Relaxed structures: I41/amd YVO4(100) on C2/m HgCdO2(100)

1 cell of YVO4(100) on 2 of HgCdO2(100), with [001] along [001]; the film is strained by +2.9% and −2.5% in the plane and −0.1% along its normal. The learned potential PET-MAD placed the film on the substrate, for up to three pairs of terminations. DFT then relaxed up to 6 Å on each side of the interface, with the rest of the substrate held and the rest of the film rigid, and the same atoms of each slab alone.

The interface (16 Cd, 16 Hg, 80 O, 12 V and 12 Y atoms), relaxed in r2SCAN+rVV10:
136
Lattice="0 6.4658 0 -6.9265 0 0 0 0 57.6" pbc="T T F"
O -5.194 3.6 7.281
O -1.731 3.6 7.281
Hg -5.194 5.488 7.805
Hg -1.73 5.488 7.805
Cd -3.464 2.368 7.913
Cd 0 2.368 7.913
O -5.196 0.922 8.356
O -1.732 0.922 8.356
O -6.926 2.713 10.158
O -3.463 2.713 10.158
Cd -5.196 1.331 10.692
Cd -1.732 1.331 10.692
Hg -3.463 4.574 10.77
Hg 0 4.574 10.77
O -3.465 6.443 11.364
O -0.002 6.443 11.364
O -5.195 1.889 12.933
O -1.732 1.889 12.933
Cd -3.463 0.526 13.618
Cd 0 0.526 13.618
Hg -5.195 3.759 13.618
Hg -1.732 3.759 13.618
O -5.195 5.628 14.304
O -1.732 5.628 14.304
O -3.463 1.137 15.847
O 0 1.137 15.847
Hg -3.463 3.007 16.532
Hg 0 3.007 16.532
Cd -5.195 6.24 16.532
Cd -1.732 6.24 16.532
O -3.463 4.877 17.218
O 0 4.877 17.218
O -5.195 0.385 18.761
O -1.732 0.385 18.761
Hg -5.195 2.255 19.446
Hg -1.732 2.255 19.446
Cd -3.463 5.488 19.446
Cd 0 5.488 19.446
O -5.195 4.125 20.132
O -1.732 4.125 20.132
O -3.463 6.099 21.675
O 0 6.099 21.675
Hg -3.463 1.503 22.36
Hg 0 1.503 22.36
Cd -5.195 4.736 22.36
Cd -1.732 4.736 22.36
O -3.463 3.373 23.046
O 0 3.373 23.046
O -1.728 5.322 24.594
O -5.177 5.351 24.572
Cd -3.481 3.927 25.234
Hg -5.211 0.721 25.308
Hg -1.719 0.707 25.282
Cd -6.902 3.984 25.255
O -1.71 2.578 25.921
O -5.235 2.57 26.015
O -3.403 4.474 27.404
O -6.765 4.702 27.444
Cd -1.656 3.373 28.048
Cd -5.245 3.204 28.239
Hg -3.698 6.296 28.162
Hg -0.119 0.051 28.252
O -0.422 1.875 29.043
O -4.195 1.474 29.166
O -4.57 4.795 30.017
O -1.024 4.365 30.074
O -6.578 0.108 31.268
O -2.245 0.165 31.251
Y -0.926 2.224 31.304
Y -4.413 0.735 31.367
O -3.091 2.811 31.425
V -4.419 3.891 31.431
V -0.972 5.473 31.351
O -5.692 2.739 31.514
O -0.947 4.424 32.682
O -4.372 5.088 32.651
O -4.348 1.178 33.592
O -0.907 1.752 33.558
V -0.896 0.684 34.888
V -4.363 2.278 34.894
O -5.652 3.4 34.867
O -3.072 3.397 34.894
Y -0.899 3.919 34.895
Y -4.361 5.51 34.889
O -6.536 6.025 34.883
O -2.189 6.035 34.907
O -4.383 1.184 36.2
O -0.879 1.78 36.199
O -0.908 4.411 37.11
O -4.354 5.015 37.111
O -2.178 0.148 38.424
O -6.534 0.179 38.43
Y -4.362 0.692 38.428
Y -0.902 2.268 38.429
O -5.656 2.783 38.433
O -3.085 2.813 38.425
V -4.373 3.925 38.429
V -0.89 5.503 38.427
O -0.92 4.417 39.747
O -4.343 5.013 39.746
O -4.371 1.178 40.657
O -0.89 1.782 40.659
V -0.909 0.692 41.976
V -4.353 2.27 41.974
O -5.641 3.381 41.971
O -3.071 3.412 41.977
Y -0.898 3.925 41.975
Y -4.366 5.501 41.976
O -6.548 6.046 41.973
O -2.193 6.016 41.98
O -4.383 1.184 43.294
O -0.879 1.78 43.293
O -0.908 4.411 44.205
O -4.354 5.015 44.206
O -6.539 0.153 45.511
O -2.186 0.159 45.504
Y -4.364 0.71 45.539
Y -0.901 2.252 45.537
O -5.651 2.811 45.513
O -3.077 2.801 45.508
V -4.36 3.926 45.512
V -0.902 5.502 45.51
O -0.907 4.39 46.816
O -4.357 5.039 46.817
O -4.357 1.196 47.749
O -0.902 1.766 47.748
Y -0.901 3.864 48.977
Y -4.363 5.555 48.98
V -0.898 0.684 49.117
V -4.363 2.272 49.121
O -5.643 3.45 49.183
O -3.083 3.45 49.194
O -6.546 5.972 49.178
O -2.18 5.976 49.186
O -4.369 1.13 50.308
O -0.897 1.823 50.307

The strained slab of I41/amd YVO4(100) alone (48 O, 12 V and 12 Y atoms), relaxed in r2SCAN+rVV10:
72
Lattice="0 6.4658 0 -6.9265 0 0 0 0 33.6" pbc="T T F"
O -0.898 4.367 6.692
O -4.362 5.057 6.692
O -6.541 0.212 7.827
O -2.182 0.212 7.825
O -5.646 2.749 7.83
O -3.078 2.747 7.826
V -4.361 3.922 7.888
V -0.899 5.504 7.886
Y -4.361 0.633 8.021
Y -0.899 2.326 8.021
O -0.902 4.433 9.258
O -4.358 4.995 9.258
O -4.361 1.159 10.183
O -0.9 1.802 10.182
V -0.895 0.693 11.49
V -4.365 2.269 11.49
O -5.652 3.39 11.486
O -3.07 3.381 11.499
Y -0.899 3.943 11.467
Y -4.362 5.484 11.468
O -6.535 6.038 11.486
O -2.191 6.047 11.5
O -4.382 1.183 12.798
O -0.878 1.78 12.797
O -0.907 4.411 13.708
O -4.353 5.014 13.709
O -2.177 0.148 15.022
O -6.534 0.179 15.028
Y -4.361 0.692 15.026
Y -0.901 2.268 15.027
O -5.655 2.783 15.031
O -3.084 2.812 15.023
V -4.372 3.924 15.027
V -0.889 5.502 15.025
O -0.919 4.416 16.345
O -4.341 5.013 16.344
O -4.37 1.178 17.255
O -0.889 1.781 17.256
V -0.908 0.691 18.574
V -4.352 2.269 18.572
O -5.64 3.381 18.569
O -3.07 3.412 18.575
Y -0.897 3.925 18.573
Y -4.365 5.501 18.574
O -6.547 6.045 18.57
O -2.192 6.016 18.578
O -4.382 1.183 19.892
O -0.878 1.78 19.891
O -0.907 4.411 20.802
O -4.353 5.014 20.803
O -6.538 0.152 22.108
O -2.185 0.158 22.102
Y -4.363 0.709 22.137
Y -0.9 2.252 22.135
O -5.65 2.811 22.11
O -3.076 2.801 22.106
V -4.359 3.926 22.11
V -0.901 5.501 22.108
O -0.906 4.39 23.414
O -4.356 5.039 23.414
O -4.356 1.196 24.347
O -0.901 1.765 24.346
Y -0.9 3.864 25.575
Y -4.362 5.554 25.578
V -0.897 0.684 25.715
V -4.362 2.272 25.719
O -5.642 3.449 25.781
O -3.082 3.45 25.791
O -6.545 5.972 25.775
O -2.179 5.976 25.784
O -4.368 1.13 26.906
O -0.896 1.823 26.905
